Relaxed structures from a DFT study of interstitial H in amorphous In-Ga-Zn oxide (In:Ga:Zn = 2:1:1)

They can include metastable forms and reference structures, such as a clean host or a free molecule. Learned potentials proposed many of the starting structures, and made any amorphous part.

A periodic cell (Ga18HIn36O99Zn18, charge -1), relaxed in r2SCAN:
172
Lattice="12.996 0 0 0 12.996 0 0 0 12.996" pbc="T T T"
O 10.443 2.279 0.032
Zn 4.221 11.273 0.096
O 10.91 12.542 0.102
O 5.306 8.283 0.171
O 3.448 1.543 0.44
In 10.386 6.376 0.405
In 7.317 8.549 0.52
O 5.609 12.557 0.502
O 8.342 12.783 0.472
O 6.082 2.369 0.616
In 12.026 3.548 0.989
In 4.739 6.551 1.136
O 0.984 10.367 1.07
Ga 9.815 0.743 1.187
Zn 8.603 3.784 1.312
O 8.915 7.53 1.257
O 0.93 0.306 1.513
O 0.569 5.085 1.462
Ga 2.56 8.946 1.461
Zn 2.415 4.242 1.604
Zn 7.099 11.876 1.67
O 10.397 4.686 1.78
O 1.113 7.818 1.829
In 4.785 0.905 1.943
Zn 5.724 3.916 1.859
O 3.694 10.517 1.871
O 8.634 2.035 2.005
O 11.533 7.325 2.015
O 7.033 10.03 1.989
O 4.108 5.006 2.335
O 6.365 7.33 2.411
In 1.994 11.738 2.361
O 3.73 7.921 2.537
In 12.708 9.419 2.481
O 10.749 10.111 2.483
O 12.122 2.501 2.842
O 7.36 4.477 2.754
In 5.286 9.3 2.847
In 9.829 8.286 2.915
O 10.285 0.242 2.952
In 1.029 1.651 3.055
O 5.383 2.456 3.208
O 2.28 3.215 3.245
In 0.138 6.378 3.179
O 3.204 0.24 3.27
O 6.575 12.903 3.309
Ga 7.253 6.166 3.473
In 7.388 1.994 3.619
Ga 10.164 4.876 3.6
O 0.872 10.741 3.737
Zn 10.13 11.439 3.741
Ga 10.746 1.784 3.846
O 9.093 6.362 3.875
Zn 3.696 6.323 4.063
Zn 3.971 3.326 4.26
O 9.617 3.253 4.313
O 11.757 5.269 4.405
O 12.839 8.188 4.423
O 1.766 6.014 4.51
O 5.769 10.141 4.697
Ga 6.666 11.812 4.847
O 9.575 8.993 4.851
O 0.986 0.737 5.01
Ga 2.951 0.485 5.107
O 4.603 4.909 5.133
O 8.525 11.686 5.115
O 6.792 6.762 5.209
O 3.652 7.862 5.345
O 11.402 11.298 5.301
O 11.041 1.344 5.619
In 0.509 11.624 5.57
O 3.882 1.923 5.669
O 7.424 2.149 5.66
Zn 8.687 7.391 5.677
In 11.507 9.137 5.745
In 1.392 4.331 5.832
In 1.591 7.803 5.863
O 2.674 11.88 5.944
In 5.473 8.499 6.045
Zn 12.882 2.103 6.164
Ga 11.57 5.568 6.236
O 5.641 12.547 6.243
Zn 10.277 12.682 6.254
In 9.231 3.017 6.455
In 6.11 5.115 6.512
O 10.454 6.99 6.495
Zn 8.821 10.346 6.546
O 0.564 9.66 6.618
O 0.217 6.202 6.728
In 5.687 1.658 6.77
O 7.525 8.869 6.763
O 11.119 3.975 7.017
O 8.126 4.741 7.056
In 4.136 11.576 7.396
O 10.525 9.561 7.579
O 2.308 4.747 7.749
O 4.487 9.493 7.697
O 9.339 12.039 7.822
O 12.537 12.001 7.774
O 5.451 3.591 7.87
O 5.906 6.819 7.923
O 2.03 7.741 8.027
H 12.525 12.977 7.96
O 12.856 1.708 8.098
O 9.813 2.091 8.238
Zn 10.504 7.743 8.264
Ga 7.298 7.981 8.338
O 3.684 1.304 8.381
O 6.846 1.324 8.545
In 1.028 10.287 8.538
Ga 11.464 2.974 8.677
In 3.48 3.386 8.698
In 0.931 6.061 8.722
O 2.318 11.955 8.718
Zn 8.539 5.213 8.855
Ga 3.477 8.473 8.864
In 10.894 11.102 8.999
In 1.553 0.875 9.143
O 8.818 7.187 9.072
In 8.732 0.607 9.251
O 5.082 11.809 9.301
O 12.491 4.564 9.39
Zn 5.169 0.69 9.505
O 11.993 7.238 9.472
Zn 6.722 2.991 9.634
Zn 5.392 5.941 9.6
O 7.361 9.178 9.665
O 2.466 9.625 9.959
O 9.88 4.624 10.075
O 6.988 4.878 10.121
O 12.69 10.203 10.15
O 2.058 2.624 10.171
O 4.288 7.496 10.228
O 4.199 4.596 10.347
Zn 3.424 11.355 10.348
O 10.387 12.629 10.372
Ga 11.275 5.741 10.483
O 10.166 9.665 10.503
In 6.537 10.786 10.529
O 11.372 2.565 10.557
Ga 8.721 8.36 10.824
Ga 11.703 8.601 10.822
O 7.662 12.462 10.816
O 0.562 0.213 10.942
O 5.521 1.908 10.924
O 8.313 2.139 10.918
O 1.346 5.771 10.863
In 0.515 3.693 11.069
Ga 9.716 3.238 11.41
Ga 3.056 5.434 11.48
O 10.34 7.272 11.472
O 4.823 10.283 11.49
In 11.707 0.832 11.666
O 7.533 7.224 11.763
Ga 4.178 8.526 11.767
Ga 7.274 5.422 11.896
In 1.109 10.241 11.922
In 9.401 11.533 11.99
O 8.103 9.896 12.078
O 2.598 11.876 12.077
O 11.955 5.241 12.23
O 12.916 8.421 12.169
In 6.983 0.981 12.285
In 4.495 3.033 12.317
In 1.732 0.804 12.622
O 2.685 4.01 12.645
O 8.813 4.607 12.575
O 2.694 9.105 12.63
O 0.236 2.413 12.693
O 3.045 6.663 12.803
O 5.744 5.031 12.89
In 0.817 6.703 12.965

A periodic cell (Ga18HIn36O99Zn18, charge -1), relaxed in HSE06:
172
Lattice="12.996 0 0 0 12.996 0 0 0 12.996" pbc="T T T"
O 5.833 5.231 0.008
O 3.015 6.569 0.002
In 0.825 6.674 0.029
Zn 4.18 11.371 0.041
O 10.393 2.343 0.056
O 10.822 12.624 0.117
O 5.344 8.341 0.166
O 3.246 1.348 0.336
O 5.75 2.442 0.407
In 10.414 6.42 0.441
O 8.255 12.896 0.445
In 7.356 8.619 0.511
O 5.551 12.65 0.49
In 12.011 3.565 0.982
O 1.008 10.326 1.034
Ga 9.73 0.851 1.188
In 4.787 6.639 1.21
Zn 8.611 3.888 1.347
O 8.976 7.645 1.252
Ga 2.572 8.936 1.418
O 0.563 5.082 1.528
O 0.833 0.231 1.582
Zn 2.448 4.347 1.632
Zn 5.729 3.967 1.681
Zn 7.027 11.981 1.67
In 4.662 1.015 1.848
O 10.41 4.726 1.809
O 3.691 10.545 1.776
O 8.457 2.098 1.912
O 1.126 7.815 1.862
O 7.01 10.123 1.926
O 11.553 7.347 2.069
In 2.01 11.708 2.334
O 4.126 5.085 2.403
O 6.413 7.441 2.447
O 3.753 8.01 2.539
In 12.738 9.398 2.471
O 10.814 10.138 2.57
O 7.319 4.544 2.722
O 12.146 2.505 2.828
In 5.293 9.383 2.799
In 9.86 8.322 2.945
O 10.176 0.343 2.961
In 1.037 1.649 3.044
O 5.402 2.497 3.074
O 2.387 3.114 3.125
O 3.222 0.207 3.211
In 0.147 6.379 3.231
O 6.57 12.923 3.346
Ga 7.254 6.205 3.465
In 7.344 1.966 3.595
Ga 10.176 4.895 3.631
O 0.957 10.659 3.704
Zn 10.134 11.513 3.778
Ga 10.807 1.798 3.885
O 9.096 6.378 3.87
Zn 3.706 6.271 4.109
Zn 4.034 3.331 4.205
O 9.665 3.252 4.336
O 11.76 5.275 4.447
O 12.889 8.17 4.496
O 1.764 5.974 4.551
O 5.74 10.138 4.678
Ga 6.681 11.787 4.833
O 9.638 8.968 4.885
Ga 3.018 0.464 5.047
O 1.063 0.698 4.978
O 8.512 11.607 5.056
O 4.575 4.858 5.23
O 6.79 6.741 5.22
O 11.503 11.32 5.299
O 3.658 7.818 5.354
In 0.618 11.577 5.494
O 11.199 1.328 5.611
O 3.986 1.876 5.582
O 7.424 2.208 5.614
Zn 8.711 7.383 5.687
In 11.557 9.172 5.75
In 1.403 4.322 5.891
In 1.613 7.763 5.901
O 2.741 11.857 5.886
In 5.483 8.477 5.995
Zn 12.986 2.07 6.183
Ga 11.574 5.544 6.282
O 5.677 12.519 6.251
In 9.224 3.034 6.471
In 6.122 5.109 6.535
O 10.435 6.931 6.542
Zn 8.85 10.36 6.518
Zn 10.588 12.696 6.453
O 0.629 9.694 6.643
In 5.733 1.648 6.718
O 7.525 8.87 6.743
O 0.23 6.136 6.78
O 11.1 3.981 7.11
O 8.111 4.711 7.104
In 4.163 11.503 7.332
O 10.588 9.541 7.569
O 4.489 9.44 7.665
O 2.265 4.654 7.83
O 9.371 12.009 7.812
O 5.481 3.575 7.9
O 5.916 6.801 7.939
O 12.419 12.028 7.855
O 2.08 7.617 8.014
O 12.919 1.715 8.143
O 9.853 1.978 8.147
H 12.52 12.973 8.118
O 3.641 1.333 8.331
Zn 10.522 7.728 8.282
Ga 7.28 8.002 8.319
O 6.871 1.32 8.484
In 0.969 10.379 8.552
Ga 11.473 2.932 8.709
In 3.541 3.385 8.715
O 2.292 11.99 8.672
In 0.934 6.011 8.776
Ga 3.461 8.443 8.843
Zn 8.54 5.253 8.892
O 8.799 7.219 9.066
In 10.837 11.035 9.056
In 8.722 0.599 9.226
In 1.601 0.909 9.173
O 5.055 11.772 9.233
Zn 5.186 0.652 9.355
O 12.584 4.445 9.546
O 12.014 7.141 9.484
Zn 6.694 3.007 9.628
Zn 5.409 5.956 9.633
O 7.316 9.184 9.66
O 2.443 9.625 9.879
O 9.901 4.627 10.071
O 6.995 4.911 10.167
O 12.686 10.145 10.177
O 2.263 2.533 10.349
O 4.282 7.513 10.259
Zn 3.392 11.341 10.282
O 4.199 4.615 10.39
O 10.185 9.524 10.421
O 10.3 12.565 10.398
O 11.168 2.478 10.517
Ga 11.326 5.662 10.548
In 6.535 10.818 10.478
O 5.442 1.855 10.796
Ga 8.72 8.36 10.783
Ga 11.713 8.506 10.825
O 7.582 12.521 10.794
O 0.456 0.233 10.882
O 8.227 2.178 10.906
O 1.428 5.809 10.898
In 0.74 3.718 11.194
Ga 9.645 3.258 11.413
O 10.378 7.2 11.492
O 4.824 10.36 11.465
In 11.613 0.85 11.638
Ga 3.137 5.508 11.559
Ga 4.262 8.608 11.749
O 7.579 7.29 11.78
Ga 7.29 5.491 11.932
In 1.117 10.121 11.891
O 8.123 9.955 12.034
In 9.292 11.641 12.046
O 2.499 11.8 12
In 4.1 2.74 12.052
O 12.91 8.355 12.187
In 6.88 1.067 12.252
O 12.009 5.232 12.305
In 1.501 0.622 12.644
O 2.594 4.02 12.636
O 8.824 4.65 12.577
O 2.698 8.99 12.572
O 0.162 2.38 12.667

A periodic cell (Ga18In36O99Zn18), relaxed in r2SCAN:
171
Lattice="12.996 0 0 0 12.996 0 0 0 12.996" pbc="T T T"
O 10.486 2.243 0.055
O 5.322 8.252 0.094
Zn 4.251 11.315 0.105
O 10.969 12.442 0.069
In 10.43 6.448 0.411
O 3.549 1.443 0.463
In 7.324 8.519 0.5
O 5.694 12.532 0.509
O 8.424 12.788 0.496
O 6.264 2.331 0.64
In 12.086 3.598 0.943
In 4.733 6.556 1.076
O 1.034 10.453 1.126
Ga 9.946 0.626 1.188
Zn 8.732 3.709 1.326
O 8.924 7.534 1.291
Ga 2.558 9.043 1.432
O 0.636 5.114 1.467
O 0.982 0.461 1.569
Zn 5.803 3.956 1.748
Zn 2.433 4.354 1.742
Zn 7.181 11.855 1.665
O 10.444 4.729 1.755
O 1.13 7.881 1.803
O 3.7 10.601 1.904
In 4.855 0.827 1.988
O 11.541 7.361 2.042
O 7.061 10.009 1.968
O 8.95 2.023 2.258
O 4.162 5.033 2.398
O 6.356 7.287 2.388
O 3.759 7.977 2.438
In 1.999 11.853 2.43
In 12.759 9.482 2.525
O 10.795 10.117 2.497
O 7.412 4.43 2.732
O 12.076 2.602 2.84
In 5.304 9.334 2.832
O 10.544 0.179 2.897
In 9.834 8.329 2.936
In 0.968 1.776 3.146
O 5.384 2.508 3.119
In 0.172 6.454 3.15
O 6.617 12.967 3.282
O 3.17 0.391 3.355
Ga 7.302 6.147 3.433
In 7.377 2.119 3.607
O 2.114 3.45 3.649
Ga 10.26 4.962 3.58
Ga 10.553 1.882 3.67
O 0.849 10.881 3.808
Zn 10.32 11.471 3.75
O 9.121 6.396 3.884
Zn 3.806 6.511 3.932
Zn 4.082 3.354 4.182
O 9.624 3.427 4.351
O 11.873 5.298 4.357
O 1.882 6.223 4.376
O 12.902 8.255 4.418
O 5.851 10.175 4.655
Ga 6.686 11.86 4.829
O 9.61 8.966 4.902
O 0.884 0.908 5.114
O 8.537 11.672 5.114
Ga 2.884 0.635 5.196
O 6.741 6.649 5.162
O 3.75 7.998 5.23
O 4.29 4.979 5.298
O 11.411 11.309 5.411
O 10.707 1.343 5.503
O 7.34 2.345 5.636
O 3.809 2.103 5.691
In 2.162 4.66 5.724
Zn 8.757 7.281 5.714
In 0.512 11.644 5.717
In 1.699 7.907 5.829
In 11.559 9.111 5.779
In 5.525 8.593 6.049
O 2.634 12.032 6.027
Ga 11.749 5.554 6.19
O 5.652 12.612 6.178
Zn 10.015 12.671 6.153
Zn 12.429 1.607 6.299
In 9.21 3.124 6.432
In 6.067 5.146 6.542
O 10.635 6.991 6.482
Zn 8.874 10.243 6.489
O 0.451 6.086 6.623
O 7.576 8.755 6.743
O 0.66 9.598 6.672
In 5.689 1.696 6.795
O 11.181 3.985 6.918
O 8.142 4.874 7.054
In 4.156 11.756 7.461
O 4.481 9.583 7.627
O 10.568 9.564 7.593
O 2.202 4.333 7.737
O 9.362 12.045 7.838
O 5.435 3.654 7.899
O 5.872 6.824 7.942
O 2.317 7.461 7.911
O 12.816 12.023 7.906
O 12.818 1.964 8.083
O 4.108 1.14 8.199
O 9.786 2.228 8.237
Zn 10.563 7.738 8.267
Ga 7.307 7.928 8.357
O 6.984 1.379 8.521
In 1.102 10.354 8.571
In 3.492 3.078 8.746
Ga 11.403 3.126 8.654
In 1.04 5.957 8.658
Ga 3.583 8.448 8.793
O 2.413 12.031 8.844
Zn 8.555 5.224 8.884
In 11.024 11.188 8.912
In 1.008 0.575 9.114
O 8.87 7.186 9.06
In 8.823 0.633 9.236
O 12.479 4.632 9.348
O 5.192 11.741 9.326
Zn 5.428 0.594 9.533
O 12.066 7.281 9.479
Zn 6.788 2.995 9.632
Zn 5.328 5.842 9.587
O 7.389 9.143 9.663
O 2.546 9.568 9.873
O 2 2.271 10.098
O 9.937 4.653 10.078
O 6.992 4.874 10.133
O 4.358 7.49 10.203
O 12.76 10.231 10.197
O 4.149 4.457 10.336
O 10.451 12.672 10.334
Zn 3.484 11.341 10.373
Ga 11.328 5.804 10.498
O 10.206 9.735 10.488
O 11.427 2.598 10.553
In 6.589 10.736 10.578
O 1.398 5.589 10.809
Ga 8.769 8.365 10.81
Ga 11.749 8.663 10.809
O 7.725 12.435 10.814
O 5.605 1.882 10.926
O 8.394 2.121 10.917
In 0.523 3.564 10.892
O 0.471 0.044 11.091
Ga 9.753 3.257 11.405
Ga 3.063 5.288 11.538
O 10.374 7.323 11.461
O 4.836 10.29 11.52
In 11.677 0.851 11.702
Ga 4.152 8.533 11.717
O 7.614 7.192 11.778
Ga 7.314 5.404 11.903
In 9.474 11.484 11.912
In 1.085 10.341 11.967
O 8.133 9.873 12.075
O 2.63 11.899 12.104
O 12.919 8.463 12.2
In 7.083 0.942 12.269
O 11.984 5.325 12.26
In 4.595 2.936 12.368
In 1.773 0.836 12.614
O 0.295 2.455 12.639
O 8.828 4.542 12.582
O 2.666 9.113 12.596
O 3.028 6.635 12.75
O 2.836 3.938 12.804
O 5.774 5.004 12.904
In 0.836 6.739 12.936
